Relaxed structures from a DFT study of the etch step (*Ge)3GeH + HF(g) → (*Ge)2GeHF + *GeH (HF breaking the Ge-Ge back bond) on Ge(111), with one H on each top Ge atom

They can include metastable forms, forms that only their symmetry keeps from distorting, and reference structures, such as a clean host or a free molecule. Many lattices were held, and may come from another functional. Learned potentials proposed many of the starting structures, and made any amorphous part.

A slab (1 F, 54 Ge and 19 H atoms), relaxed in r2SCAN+rVV10 with the first 27 atoms held:
74
Lattice="11.9997 0 0 -5.9999 10.3921 0 0 0 25" pbc="T T F"
H 0 0 6
H 4 0 6
H 8 0 6
H -2 3.464 6
H 2 3.464 6
H 6 3.464 6
H -4 6.928 6
H 0 6.928 6
H 4 6.928 6
Ge 0 0 7.541
Ge 4 0 7.541
Ge 8 0 7.541
Ge -2 3.464 7.541
Ge 2 3.464 7.541
Ge 6 3.464 7.541
Ge -4 6.928 7.541
Ge 0 6.928 7.541
Ge 4 6.928 7.541
Ge 0 2.309 8.358
Ge 4 2.309 8.358
Ge 8 2.309 8.358
Ge -2 5.773 8.358
Ge 2 5.773 8.358
Ge 6 5.773 8.358
Ge -4 9.237 8.358
Ge 0 9.237 8.358
Ge 4 9.237 8.358
Ge -0.005 2.304 10.794
Ge 3.991 2.3 10.794
Ge 7.995 2.302 10.796
Ge -2.004 5.765 10.795
Ge 1.997 5.768 10.798
Ge 5.995 5.764 10.795
Ge -4.006 9.228 10.794
Ge -0.003 9.228 10.798
Ge 3.993 9.228 10.799
Ge 1.993 1.144 11.612
Ge 5.994 1.146 11.61
Ge 9.997 1.147 11.611
Ge -0.002 4.612 11.613
Ge 3.997 4.608 11.612
Ge 7.997 4.61 11.614
Ge -2.005 8.073 11.611
Ge 1.997 8.074 11.63
Ge 5.996 8.072 11.612
Ge 1.997 1.157 14.054
Ge 5.983 1.159 14.053
Ge 10.011 1.16 14.054
Ge 0.001 4.621 14.055
Ge 4.001 4.617 14.051
Ge 7.998 4.619 14.057
Ge -2 8.076 14.052
Ge 2.003 8.061 14.079
Ge 5.998 8.076 14.051
Ge 7.998 0.003 14.8
Ge -1.999 3.468 14.841
Ge 2.002 3.466 14.84
Ge 6 3.466 14.844
Ge -4.001 6.928 14.842
Ge -2.007 10.384 14.838
Ge 6.002 10.383 14.838
Ge -0.007 6.924 14.858
Ge 4.014 6.916 14.854
H 8.001 0.076 16.368
H -1.996 3.46 16.391
H 2.01 3.465 16.389
H 6.001 3.461 16.394
H -3.998 6.928 16.391
H -0.022 6.913 16.404
H 4.039 6.904 16.392
H -1.997 10.386 16.388
H 6.001 10.383 16.389
H 2.026 9.098 17.281
F 2.041 8.292 17.751

A slab (1 F, 54 Ge and 19 H atoms), relaxed in r2SCAN+rVV10 with the first 27 atoms held:
74
Lattice="11.9997 0 0 -5.9999 10.3921 0 0 0 25" pbc="T T F"
H 0 0 6
H 4 0 6
H 8 0 6
H -2 3.464 6
H 2 3.464 6
H 6 3.464 6
H -4 6.928 6
H 0 6.928 6
H 4 6.928 6
Ge 0 0 7.541
Ge 4 0 7.541
Ge 8 0 7.541
Ge -2 3.464 7.541
Ge 2 3.464 7.541
Ge 6 3.464 7.541
Ge -4 6.928 7.541
Ge 0 6.928 7.541
Ge 4 6.928 7.541
Ge 0 2.309 8.358
Ge 4 2.309 8.358
Ge 8 2.309 8.358
Ge -2 5.773 8.358
Ge 2 5.773 8.358
Ge 6 5.773 8.358
Ge -4 9.237 8.358
Ge 0 9.237 8.358
Ge 4 9.237 8.358
Ge 0.001 2.318 10.796
Ge 4 2.318 10.798
Ge 8 2.317 10.796
Ge -2 5.782 10.795
Ge 2.001 5.779 10.797
Ge 6 5.781 10.797
Ge -0.003 9.246 10.794
Ge 4.001 9.248 10.796
Ge -3.998 9.25 10.795
Ge 2.001 1.164 11.619
Ge 6.001 1.161 11.614
Ge 10.002 1.164 11.616
Ge 0.001 4.627 11.614
Ge 4.003 4.626 11.623
Ge 8.002 4.626 11.613
Ge -2 8.09 11.615
Ge 2.001 8.091 11.605
Ge 6.004 8.091 11.61
Ge 1.984 8.098 14.044
Ge 6.008 8.099 14.049
Ge 1.997 1.163 14.062
Ge 5.995 1.165 14.056
Ge 9.997 1.165 14.06
Ge -0.002 4.623 14.057
Ge 3.998 4.608 14.07
Ge 7.996 4.626 14.056
Ge -2.003 8.095 14.059
Ge -0.004 0.01 14.847
Ge 3.999 0.01 14.848
Ge 7.997 0.009 14.839
Ge -2.003 3.474 14.846
Ge -4.001 6.934 14.841
Ge -0.003 6.932 14.839
Ge 3.997 6.941 14.789
Ge 1.992 3.468 14.857
Ge 6.008 3.467 14.855
H 4.002 0.005 16.398
H -2.002 3.469 16.396
H 1.981 3.457 16.402
H 6.023 3.455 16.4
H 0.01 6.935 16.389
H 7.99 6.935 16.391
H 3.997 7.003 16.351
H 1.999 10.386 16.389
H 5.998 10.387 16.397
H 4.006 5.631 17.288
F 4.019 4.832 17.77
